Relaxed structures from a DFT study of the Ga vacancy at the Ga core of the 30° Shockley partial in GaAs (F-43m)

They can include metastable forms and reference structures, such as a clean host or a free molecule. Learned potentials proposed many of the starting structures, and made any amorphous part.

The defect in the perfect supercell (As288Ga287, charge +1), relaxed in r2SCAN:
575
Lattice="20.8284 -19.6372 0 20.8284 19.6372 0 0 0 16.0337" pbc="T T T"
As 11.575 -10.639 -0.001
As 18.517 -10.642 -0.001
Ga 13.889 -9.819 -0.001
Ga 20.831 -9.821 0
As 13.884 -7.364 0
As 20.826 -7.365 0.001
As 27.762 -7.358 0.009
Ga 9.256 -6.543 -0.002
Ga 16.198 -6.544 0
Ga 23.137 -6.545 0.004
As 16.194 -4.088 0
As 23.131 -4.091 0.004
As 30.042 -4.061 0.031
Ga 18.507 -3.269 0.001
Ga 25.439 -3.265 0.01
As 18.508 -0.814 -0.001
As 25.448 -0.813 0.005
As 32.392 -0.813 0.008
Ga 20.822 0.002 0.001
Ga 27.757 0.012 0.01
As 27.768 2.462 0.003
Ga 9.257 3.282 -0.002
Ga 23.14 3.275 0
Ga 30.083 3.275 0.003
As 30.088 5.728 0
Ga 25.459 6.549 -0.002
Ga 32.404 6.544 -0.001
As 18.543 8.982 0.012
As 13.824 12.318 0.002
Ga 30.051 -6.499 0.075
Ga 32.345 -3.257 0.075
Ga 19.675 -16.366 2.003
As 19.676 -13.911 2.003
As 26.616 -13.908 2.004
Ga 15.048 -13.096 2.003
Ga 21.991 -13.092 2.003
As 15.047 -10.64 2.003
As 21.992 -10.637 2.003
As 28.929 -10.634 2.008
Ga 10.419 -9.819 2.003
Ga 17.361 -9.82 2.004
Ga 24.307 -9.818 2.003
As 10.412 -7.363 2.003
As 17.355 -7.364 2.005
As 24.294 -7.364 2.009
As 31.217 -7.362 2.04
Ga 12.727 -6.543 2.004
Ga 19.668 -6.545 2.006
Ga 26.601 -6.538 2.017
Ga 33.503 -6.507 2.033
As 5.778 -4.089 2
As 12.723 -4.087 2.003
As 19.663 -4.089 2.006
As 26.593 -4.085 2.017
As 33.547 -4.067 2.04
Ga 8.094 -3.27 2.002
Ga 15.036 -3.267 2.003
Ga 21.975 -3.272 2.008
Ga 35.873 -3.268 2.006
Ga 28.893 -3.248 2.037
As 1.153 -0.82 2.002
As 8.095 -0.815 2.002
As 15.036 -0.81 2.001
As 21.979 -0.818 2.005
As 28.916 -0.801 2.016
As 35.871 -0.819 2.007
Ga 3.469 0 2.002
Ga 10.41 0.005 2.002
Ga 17.349 0.009 2
Ga 24.29 0.005 2.009
Ga 31.232 0.009 2.016
Ga 38.188 -0.001 2.003
As 3.471 2.455 2.003
As 10.413 2.462 2.002
As 17.352 2.467 1.994
As 24.298 2.457 2.004
As 31.242 2.459 2.008
As 38.188 2.452 2.004
Ga 5.786 3.274 2.003
Ga 12.726 3.28 2.001
Ga 19.671 3.269 2.002
Ga 26.61 3.28 2.007
Ga 33.561 3.266 2.002
As 12.729 5.738 2
As 19.678 5.72 2.001
As 26.617 5.732 2.003
As 33.562 5.721 2.002
Ga 8.101 6.546 2.004
Ga 21.99 6.545 2
Ga 28.932 6.548 2.004
Ga 15.039 6.563 1.984
As 15.038 9.03 1.976
As 21.997 8.999 2
As 28.933 9.002 2.002
Ga 10.411 9.817 2.006
Ga 17.364 9.815 1.99
Ga 24.308 9.82 2.001
As 17.329 12.269 1.976
As 24.29 12.274 1.993
Ga 19.656 13.089 1.983
Ga 26.607 13.093 1.999
As 19.664 15.542 2
Ga 21.981 16.363 2
As 20.83 -17.183 4.008
Ga 23.145 -16.364 4.008
As 16.205 -13.912 4.009
As 23.146 -13.91 4.009
Ga 18.52 -13.093 4.009
Ga 25.459 -13.092 4.009
As 11.576 -10.64 4.008
As 18.52 -10.638 4.009
As 25.458 -10.637 4.011
Ga 13.889 -9.82 4.008
Ga 20.835 -9.819 4.01
Ga 27.769 -9.818 4.013
As 13.884 -7.364 4.008
As 20.826 -7.364 4.012
As 27.757 -7.362 4.02
Ga 9.253 -6.544 4.007
Ga 16.198 -6.544 4.009
Ga 23.137 -6.544 4.014
Ga 30.059 -6.532 4.035
As 9.25 -4.089 4.007
As 16.192 -4.087 4.009
As 23.13 -4.09 4.014
As 30.07 -4.08 4.024
As 37.027 -4.092 4.007
Ga 4.624 -3.272 4.006
Ga 11.565 -3.269 4.008
Ga 18.505 -3.268 4.009
Ga 25.437 -3.265 4.019
Ga 32.379 -3.253 4.035
As 4.625 -0.818 4.007
As 11.566 -0.814 4.007
As 18.506 -0.812 4.006
As 25.448 -0.813 4.014
As 32.395 -0.806 4.02
As 39.342 -0.82 4.008
Ga 0.001 0 4.008
Ga 6.939 0.001 4.008
Ga 13.88 0.006 4.007
Ga 20.822 -0.002 4.009
Ga 27.758 0.015 4.018
Ga 34.714 0.003 4.013
As 20.829 2.449 4.005
As 6.941 2.456 4.008
As 13.883 2.462 4.005
As 27.768 2.465 4.013
As 34.717 2.454 4.01
Ga 9.255 3.274 4.008
Ga 16.196 3.282 3.999
Ga 23.141 3.273 4.007
Ga 30.084 3.277 4.013
Ga 37.033 3.272 4.009
As 9.258 5.73 4.008
As 16.198 5.74 3.99
As 23.148 5.727 4.003
As 30.089 5.729 4.01
Ga 11.571 6.546 4.007
Ga 18.517 6.543 3.998
Ga 25.46 6.549 4.006
Ga 32.406 6.541 4.009
As 11.571 9.004 4.007
As 18.519 8.998 3.992
As 25.466 9.003 4.003
Ga 13.883 9.817 3.993
Ga 20.834 9.818 3.997
Ga 27.778 9.82 4.006
As 13.886 12.274 3.989
As 20.817 12.272 3.99
As 27.765 12.275 4.005
Ga 16.202 13.095 3.993
Ga 23.136 13.091 3.998
As 23.137 15.546 4.005
Ga 18.516 16.365 4.006
Ga 19.676 -16.365 6.014
As 19.676 -13.911 6.014
As 26.617 -13.908 6.014
Ga 15.048 -13.095 6.015
Ga 21.991 -13.092 6.015
As 15.047 -10.64 6.013
As 21.992 -10.637 6.017
As 28.931 -10.636 6.015
Ga 10.418 -9.819 6.012
Ga 17.361 -9.82 6.014
Ga 24.306 -9.819 6.019
As 10.412 -7.363 6.011
As 17.356 -7.364 6.015
As 24.295 -7.364 6.021
As 31.236 -7.363 6.024
Ga 12.726 -6.544 6.012
Ga 19.669 -6.544 6.016
Ga 26.601 -6.539 6.021
Ga 33.54 -6.533 5.978
As 5.778 -4.089 6.013
As 12.723 -4.087 6.013
As 19.662 -4.088 6.015
As 26.6 -4.086 6.021
As 33.555 -4.084 6.024
Ga 8.094 -3.271 6.013
Ga 15.036 -3.267 6.014
Ga 21.974 -3.271 6.018
Ga 28.906 -3.257 6.018
Ga 35.876 -3.27 6.013
As 1.155 -0.819 6.012
As 8.095 -0.816 6.013
As 15.036 -0.81 6.013
As 21.979 -0.818 6.015
As 28.919 -0.807 6.021
As 35.873 -0.82 6.015
Ga 3.47 0 6.012
Ga 10.409 0.003 6.013
Ga 17.349 0.009 6.011
Ga 24.29 0.005 6.017
Ga 31.233 0.009 6.021
Ga 38.19 -0.001 6.014
As 3.472 2.455 6.013
As 10.412 2.459 6.012
As 17.352 2.465 6.007
As 24.297 2.458 6.013
As 31.243 2.459 6.02
As 38.189 2.452 6.014
Ga 5.786 3.273 6.013
Ga 12.726 3.277 6.011
Ga 19.671 3.267 6.005
Ga 26.61 3.281 6.016
Ga 33.562 3.267 6.019
As 12.731 5.733 6.009
As 19.679 5.718 5.996
As 26.616 5.733 6.013
As 33.562 5.722 6.016
Ga 8.102 6.545 6.014
Ga 15.047 6.546 6.001
Ga 21.991 6.544 6.004
Ga 28.931 6.547 6.015
As 15.052 9.002 5.99
As 21.999 8.999 5.996
As 28.933 9.002 6.013
Ga 10.413 9.815 6.013
Ga 17.371 9.81 5.997
Ga 24.309 9.821 6.004
As 17.359 12.265 5.99
As 24.291 12.275 6.006
Ga 19.674 13.088 6.001
Ga 26.607 13.093 6.009
As 19.669 15.542 6.008
Ga 21.984 16.364 6.01
As 20.831 -17.185 8.018
Ga 23.146 -16.364 8.018
As 16.204 -13.918 8.019
As 23.15 -13.909 8.02
Ga 18.518 -13.096 8.019
Ga 25.465 -13.09 8.021
As 11.575 -10.639 8.017
As 18.518 -10.64 8.019
As 25.471 -10.634 8.024
Ga 13.889 -9.82 8.017
Ga 20.831 -9.82 8.02
Ga 27.789 -9.82 8.028
As 13.883 -7.364 8.017
As 20.828 -7.364 8.022
As 27.763 -7.364 8.028
Ga 9.254 -6.543 8.016
Ga 16.197 -6.544 8.018
Ga 23.141 -6.544 8.026
Ga 30.061 -6.526 8.007
As 9.252 -4.087 8.017
As 16.193 -4.088 8.018
As 23.133 -4.09 8.022
As 30.067 -4.078 8.025
As 37.027 -4.098 8.014
Ga 4.619 -3.272 8.018
Ga 11.566 -3.267 8.018
Ga 18.505 -3.268 8.018
Ga 25.441 -3.266 8.023
Ga 32.374 -3.257 8.007
As 4.623 -0.818 8.018
As 11.567 -0.81 8.018
As 18.506 -0.812 8.015
As 25.449 -0.814 8.022
As 32.397 -0.811 8.028
As 39.341 -0.825 8.018
Ga -0.001 -0.003 8.017
Ga 6.939 0.003 8.018
Ga 13.88 0.011 8.019
Ga 20.821 0.003 8.017
Ga 27.759 0.011 8.022
Ga 34.723 -0.017 8.027
As 34.718 2.44 8.024
As 6.943 2.458 8.018
As 13.883 2.47 8.019
As 20.825 2.456 8.014
As 27.768 2.462 8.021
Ga 9.257 3.278 8.017
Ga 16.197 3.286 8.014
Ga 23.139 3.276 8.015
Ga 30.084 3.273 8.025
Ga 37.032 3.264 8.021
As 9.261 5.734 8.018
As 16.204 5.744 8.011
As 23.145 5.729 8.011
As 30.089 5.726 8.02
Ga 11.576 6.549 8.014
Ga 18.528 6.528 7.999
Ga 32.404 6.543 8.019
Ga 25.458 6.551 8.015
As 11.578 9.006 8.015
As 18.555 8.974 7.973
As 25.459 9.004 8.013
Ga 13.902 9.778 8.009
Ga 20.852 9.813 7.999
Ga 27.773 9.821 8.015
As 13.927 12.245 7.966
As 20.817 12.266 8.011
As 27.767 12.276 8.014
Ga 16.245 13.091 8.01
Ga 23.133 13.09 8.013
As 23.13 15.544 8.019
Ga 18.515 16.359 8.014
Ga 33.384 -6.424 9.682
Ga 19.671 -16.375 10.024
As 19.674 -13.918 10.023
As 26.628 -13.902 10.025
Ga 15.046 -13.097 10.022
Ga 21.989 -13.095 10.023
As 15.045 -10.641 10.022
As 21.991 -10.639 10.024
As 28.962 -10.624 10.034
Ga 10.417 -9.818 10.02
Ga 17.359 -9.82 10.022
Ga 24.306 -9.819 10.026
As 10.412 -7.363 10.02
As 17.354 -7.365 10.022
As 24.305 -7.364 10.031
As 31.211 -7.375 10.046
Ga 12.726 -6.544 10.021
Ga 19.667 -6.544 10.024
Ga 26.617 -6.538 10.037
As 5.781 -4.087 10.02
As 12.724 -4.087 10.021
As 19.663 -4.088 10.023
As 26.599 -4.086 10.028
As 33.558 -4.059 10.046
Ga 8.096 -3.267 10.021
Ga 15.037 -3.268 10.022
Ga 21.975 -3.269 10.024
Ga 28.9 -3.254 10.021
As 35.872 -0.856 10.033
As 1.147 -0.827 10.022
As 8.099 -0.809 10.021
As 15.038 -0.811 10.021
As 21.978 -0.816 10.022
As 28.918 -0.807 10.028
Ga 3.466 -0.001 10.024
Ga 10.413 0.013 10.023
Ga 17.351 0.008 10.02
Ga 24.289 0.006 10.024
Ga 31.236 -0.008 10.037
Ga 38.183 -0.021 10.028
As 31.244 2.447 10.03
As 38.185 2.436 10.025
As 3.473 2.455 10.023
As 10.419 2.473 10.022
As 17.354 2.464 10.018
As 24.296 2.459 10.021
Ga 5.79 3.279 10.024
Ga 12.729 3.297 10.025
Ga 19.671 3.275 10.019
Ga 26.608 3.28 10.023
Ga 33.559 3.265 10.025
As 19.676 5.727 10.015
As 26.614 5.732 10.02
As 33.56 5.72 10.023
As 12.741 5.761 10.023
Ga 21.989 6.546 10.015
Ga 28.929 6.548 10.022
Ga 8.116 6.556 10.029
Ga 15.052 6.569 10.023
As 15.081 9.03 10.01
As 21.991 9 10.014
As 28.931 9.002 10.02
Ga 17.402 9.79 9.951
Ga 24.303 9.82 10.018
As 17.344 12.23 10.011
As 24.294 12.275 10.017
Ga 19.655 13.078 10.023
Ga 26.61 13.094 10.019
As 19.647 15.525 10.023
Ga 21.968 16.357 10.025
Ga 35.91 -3.316 10.055
Ga 10.467 9.797 10.055
As 20.813 -17.216 12.025
Ga 23.132 -16.38 12.026
As 16.202 -13.92 12.026
As 23.144 -13.92 12.026
Ga 18.516 -13.098 12.026
Ga 25.461 -13.094 12.027
As 11.574 -10.639 12.025
As 18.517 -10.641 12.026
As 25.468 -10.636 12.028
Ga 13.888 -9.82 12.025
Ga 20.83 -9.82 12.027
Ga 27.785 -9.82 12.03
As 13.884 -7.364 12.025
As 20.826 -7.365 12.027
As 27.785 -7.362 12.045
Ga 9.255 -6.543 12.024
Ga 16.197 -6.544 12.026
Ga 23.138 -6.544 12.03
As 36.915 -4.377 12.02
As 9.254 -4.087 12.024
As 16.194 -4.088 12.026
As 23.132 -4.09 12.029
As 30.049 -4.067 12.038
Ga 4.626 -3.265 12.024
Ga 11.568 -3.267 12.025
Ga 18.506 -3.268 12.026
Ga 25.44 -3.264 12.031
As 39.297 -0.908 12.024
As 4.633 -0.808 12.025
As 11.569 -0.81 12.025
As 18.508 -0.813 12.025
As 25.447 -0.812 12.029
As 32.401 -0.835 12.044
Ga 6.951 0.022 12.025
Ga 13.882 0.01 12.024
Ga 20.822 0.003 12.026
Ga 27.757 0.011 12.031
Ga 34.718 -0.016 12.029
As 34.714 2.438 12.028
As 6.967 2.485 12.025
As 13.887 2.469 12.024
As 20.827 2.456 12.023
As 27.767 2.461 12.028
Ga 9.287 3.326 12.025
Ga 16.2 3.285 12.022
Ga 23.14 3.277 12.025
Ga 30.083 3.274 12.029
Ga 37.029 3.261 12.026
As 16.209 5.744 12.018
As 23.144 5.73 12.021
As 30.087 5.728 12.026
As 9.326 5.804 12.025
Ga 25.457 6.549 12.024
Ga 32.403 6.543 12.026
Ga 18.525 6.557 12.018
Ga 11.655 6.687 12.024
As 18.511 9.006 12.014
As 25.46 9.003 12.022
As 11.804 9.204 12.02
Ga 20.826 9.809 12.018
Ga 27.774 9.821 12.024
Ga 14.21 10.291 11.971
As 20.821 12.264 12.018
As 27.768 12.276 12.023
Ga 15.862 12.629 11.972
Ga 23.137 13.091 12.022
As 23.137 15.546 12.023
Ga 18.411 16.239 12.024
Ga 20.792 19.591 12.025
Ga 30.086 -6.502 12.057
Ga 32.358 -3.291 12.057
As 33.602 -6.578 13.896
Ga 19.666 -16.381 14.027
As 19.672 -13.923 14.028
As 26.636 -13.893 14.027
Ga 15.046 -13.096 14.029
Ga 21.986 -13.098 14.029
As 15.045 -10.641 14.029
As 21.989 -10.641 14.03
As 28.978 -10.601 14.023
Ga 10.417 -9.818 14.029
Ga 17.359 -9.82 14.03
Ga 24.304 -9.82 14.031
As 10.413 -7.363 14.028
As 17.355 -7.365 14.03
As 24.297 -7.365 14.033
Ga 12.727 -6.544 14.029
Ga 19.667 -6.544 14.031
Ga 26.605 -6.537 14.039
As 5.781 -4.087 14.027
As 12.724 -4.087 14.029
As 19.664 -4.089 14.031
As 26.595 -4.085 14.038
Ga 8.097 -3.266 14.028
Ga 15.037 -3.267 14.029
Ga 21.975 -3.27 14.033
Ga 28.895 -3.251 14.049
Ga 35.879 -3.349 13.992
As 35.855 -0.878 14.023
As 1.148 -0.826 14.027
As 8.1 -0.809 14.028
As 15.038 -0.811 14.028
As 21.979 -0.817 14.031
As 28.915 -0.804 14.038
Ga 3.467 0.001 14.026
Ga 10.413 0.014 14.027
Ga 17.351 0.008 14.029
Ga 24.29 0.006 14.033
Ga 31.231 0.003 14.038
Ga 38.172 -0.036 14.022
As 38.179 2.425 14.027
As 3.476 2.458 14.028
As 10.419 2.474 14.028
As 17.355 2.464 14.026
As 24.297 2.458 14.029
As 31.242 2.454 14.032
Ga 5.794 3.285 14.026
Ga 12.73 3.298 14.021
Ga 19.671 3.275 14.026
Ga 26.609 3.279 14.031
Ga 33.559 3.266 14.03
As 19.676 5.728 14.022
As 26.615 5.732 14.028
As 33.56 5.721 14.029
As 12.739 5.764 14.023
Ga 21.989 6.546 14.026
Ga 28.93 6.548 14.029
Ga 8.127 6.572 14.022
Ga 15.043 6.593 14
As 21.99 8.999 14.022
As 28.931 9.002 14.028
As 15.058 9.067 13.982
Ga 10.488 9.837 13.993
Ga 24.302 9.82 14.025
As 17.303 12.239 13.981
As 24.294 12.274 14.025
Ga 19.631 13.079 14
Ga 26.61 13.095 14.027
As 19.645 15.526 14.022
Ga 21.968 16.357 14.02
As 31.236 -7.312 14.103
As 33.506 -4.103 14.103
Ga 17.388 9.799 14.064
As 20.829 -17.187 16.032
Ga 23.145 -16.364 16.031
As 16.203 -13.92 16.031
As 23.151 -13.909 16.031
Ga 18.517 -13.098 16.032
Ga 25.467 -13.088 16.03
As 25.473 -10.632 16.03
Ga 27.79 -9.813 16.031
As 9.253 -4.087 16.032
As 37.018 -4.097 16.03
Ga 4.619 -3.272 16.029
Ga 11.567 -3.266 16.032
As 4.623 -0.817 16.031
As 11.568 -0.809 16.031
As 39.337 -0.827 16.031
Ga 6.939 0.004 16.031
Ga 13.881 0.013 16.03
Ga 34.716 -0.02 16.031
As 34.716 2.437 16.03
As 6.943 2.46 16.032
As 13.883 2.472 16.027
As 20.827 2.455 16.031
Ga 16.194 3.295 16.023
Ga 37.03 3.261 16.03
As 9.262 5.739 16.032
As 23.146 5.728 16.03
As 16.198 5.758 16.012
Ga 18.524 6.534 16.031
Ga 11.575 6.556 16.031
As 11.574 9.014 16.031
As 25.46 9.003 16.029
Ga 13.883 9.825 15.987
Ga 20.845 9.815 16.031
Ga 27.774 9.821 16.031
As 20.802 12.267 16.011
As 27.769 12.276 16.031
Ga 16.195 13.093 15.986
Ga 23.124 13.091 16.022
As 23.129 15.544 16.026
Ga 18.509 16.358 16.03
Ga 20.825 19.633 16.032
